Relaxed crystal structures

Zr7MoN8 (Fm-3m), relaxed in r2SCAN:
{"group": "Fm-3m", "cell": {"a": 9.109}, "sites": [["Zr", "4a", 0, 0, 0], ["Zr", "24d", 0, 0.25, 0.25], ["Mo", "4b", 0.5, 0.5, 0.5], ["N", "8c", 0.25, 0.25, 0.25], ["N", "24e", 0.2463, 0, 0]]}

Nb2Mo2N3 (I4/mmm), relaxed in r2SCAN:
{"group": "I4/mmm", "cell": {"a": 4.334, "c": 8.463}, "sites": [["Mo", "4c", 0, 0.5, 0], ["Nb", "4e", 0, 0, 0.2612], ["N", "2a", 0, 0, 0], ["N", "4d", 0, 0.5, 0.25]]}

Ti6Mo2N7 (P4/mmm), relaxed in r2SCAN:
{"group": "P4/mmm", "cell": {"a": 4.226, "c": 8.426}, "sites": [["Mo", "2f", 0, 0.5, 0], ["Ti", "2g", 0, 0, 0.2436], ["Ti", "2h", 0.5, 0.5, 0.2443], ["Ti", "2e", 0, 0.5, 0.5], ["N", "1a", 0, 0, 0], ["N", "4i", 0, 0.5, 0.2544], ["N", "1b", 0, 0, 0.5], ["N", "1d", 0.5, 0.5, 0.5]]}

Ti12Mo4N15 (I4/mmm), relaxed in r2SCAN:
{"group": "I4/mmm", "cell": {"a": 8.464, "c": 8.476}, "sites": [["Mo", "8i", 0.2347, 0, 0], ["Ti", "4e", 0, 0, 0.2429], ["Ti", "8j", 0.2506, 0.5, 0], ["Ti", "4d", 0, 0.5, 0.25], ["Ti", "8f", 0.25, 0.25, 0.25], ["N", "2b", 0, 0, 0.5], ["N", "4c", 0, 0.5, 0], ["N", "8h", 0.2531, 0.2531, 0], ["N", "16n", 0, 0.2498, 0.2544]]}

TiMo3N3 (Pm-3m), relaxed in r2SCAN:
{"group": "Pm-3m", "cell": {"a": 4.225}, "sites": [["Ti", "1a", 0, 0, 0], ["Mo", "3c", 0, 0.5, 0.5], ["N", "3d", 0.5, 0, 0]]}

ZrMo3N3 (P4mm), relaxed in r2SCAN:
{"group": "P4mm", "cell": {"a": 4.33, "c": 4.336}, "sites": [["Zr", "1a", 0, 0, 0], ["Mo", "1b", 0.5, 0.5, 0.0451], ["Mo", "2c", 0.5, 0, 0.499], ["N", "1a", 0, 0, 0.5017], ["N", "2c", 0.5, 0, -0.0064]]}

Ti10Mo6N15 (Im-3m), relaxed in r2SCAN:
{"group": "Im-3m", "cell": {"a": 8.482}, "sites": [["Mo", "12e", 0.2379, 0, 0], ["Ti", "12d", 0.25, 0, 0.5], ["Ti", "8c", 0.25, 0.25, 0.25], ["N", "6b", 0, 0.5, 0.5], ["N", "24h", 0, 0.2541, 0.2541]]}

Ti10V2Mo4N15 (I4/mmm), relaxed in r2SCAN:
{"group": "I4/mmm", "cell": {"a": 8.442, "c": 8.454}, "sites": [["Mo", "8i", 0.2349, 0, 0], ["V", "4e", 0, 0, 0.2433], ["Ti", "8j", 0.2518, 0.5, 0], ["Ti", "4d", 0, 0.5, 0.25], ["Ti", "8f", 0.25, 0.25, 0.25], ["N", "2b", 0, 0, 0.5], ["N", "4c", 0, 0.5, 0], ["N", "8h", 0.2536, 0.2536, 0], ["N", "16n", 0, 0.2497, 0.2542]]}

Ti10Nb2Mo4N15 (I4/mmm), relaxed in r2SCAN:
{"group": "I4/mmm", "cell": {"a": 8.519, "c": 8.506}, "sites": [["Mo", "8i", 0.2376, 0, 0], ["Nb", "4e", 0, 0, 0.2381], ["Ti", "8j", 0.2497, 0.5, 0], ["Ti", "4d", 0, 0.5, 0.25], ["Ti", "8f", 0.25, 0.25, 0.25], ["N", "2b", 0, 0, 0.5], ["N", "4c", 0, 0.5, 0], ["N", "8h", 0.2535, 0.2535, 0], ["N", "16n", 0, 0.2541, 0.2546]]}

Hf2Ti10Mo4N15 (I4/mmm), relaxed in r2SCAN:
{"group": "I4/mmm", "cell": {"a": 8.556, "c": 8.542}, "sites": [["Mo", "8i", 0.239, 0, 0], ["Hf", "4e", 0, 0, 0.2416], ["Ti", "8j", 0.2452, 0.5, 0], ["Ti", "4d", 0, 0.5, 0.25], ["Ti", "8f", 0.25, 0.25, 0.25], ["N", "2b", 0, 0, 0.5], ["N", "4c", 0, 0.5, 0], ["N", "8h", 0.2537, 0.2537, 0], ["N", "16n", 0, 0.255, 0.2555]]}

Ti12V2Mo2N15 (Immm), relaxed in r2SCAN:
{"group": "Immm", "cell": {"a": 8.411, "b": 8.441, "c": 8.441}, "sites": [["Mo", "4e", 0.2322, 0, 0], ["V", "4g", 0, 0.243, 0], ["Ti", "4i", 0, 0, 0.245], ["Ti", "4f", 0.2484, 0.5, 0], ["Ti", "4h", 0, 0.2525, 0.5], ["Ti", "4j", 0.5, 0, 0.2488], ["Ti", "8k", 0.25, 0.25, 0.25], ["N", "2b", 0, 0.5, 0.5], ["N", "2c", 0.5, 0.5, 0], ["N", "2d", 0.5, 0, 0.5], ["N", "8n", 0.2493, 0.254, 0], ["N", "8l", 0, 0.2502, 0.2502], ["N", "8m", 0.2499, 0, 0.2544]]}

Ti12Mo4N15 (P-3m1), relaxed in r2SCAN:
{"group": "P-3m1", "cell": {"a": 2.975, "c": 39.697}, "sites": [["N", "1a", 0, 0, 0], ["Ti", "2d", "1/3", "2/3", 0.0303], ["N", "2d", "2/3", "1/3", 0.0618], ["Ti", "2c", 0, 0, 0.0934], ["N", "2d", "1/3", "2/3", 0.1239], ["Ti", "2d", "2/3", "1/3", 0.1528], ["N", "2c", 0, 0, 0.1868], ["Mo", "2d", "1/3", "2/3", 0.2197], ["N", "2c", 0, 0, 0.2528], ["Ti", "2d", "2/3", "1/3", 0.2868], ["N", "2d", "1/3", "2/3", 0.3156], ["Ti", "2c", 0, 0, 0.3458], ["N", "2d", "2/3", "1/3", 0.3781], ["Ti", "2d", "1/3", "2/3", 0.4089], ["N", "2c", 0, 0, 0.4391], ["Mo", "2d", "2/3", "1/3", 0.4697]]}

Ti12Mo4N15 (Fmm2), relaxed in r2SCAN:
{"group": "Fmm2", "cell": {"a": 8.46, "b": 11.983, "c": 11.985}, "sites": [["Mo", "8d", 0.2344, 0, 0], ["Mo", "8c", 0, 0.1174, 0.1201], ["Ti", "8c", 0, 0.1219, 0.8803], ["Ti", "8c", 0, 0.1264, 0.3806], ["Ti", "8c", 0, 0.1232, 0.6298], ["Ti", "8b", 0.25, 0.25, 0.2579], ["Ti", "8b", 0.25, 0.25, 0.0044], ["Ti", "8d", 0.2481, 0, 0.2556], ["N", "4a", 0, 0, 0.5039], ["N", "4a", 0, 0, 0.2577], ["N", "4a", 0, 0, 0.7538], ["N", "8c", 0, 0.2497, 0.2533], ["N", "8c", 0, 0.2514, 0.001], ["N", "16e", 0.2538, 0.126, 0.13], ["N", "16e", 0.2492, 0.1276, 0.8766]]}
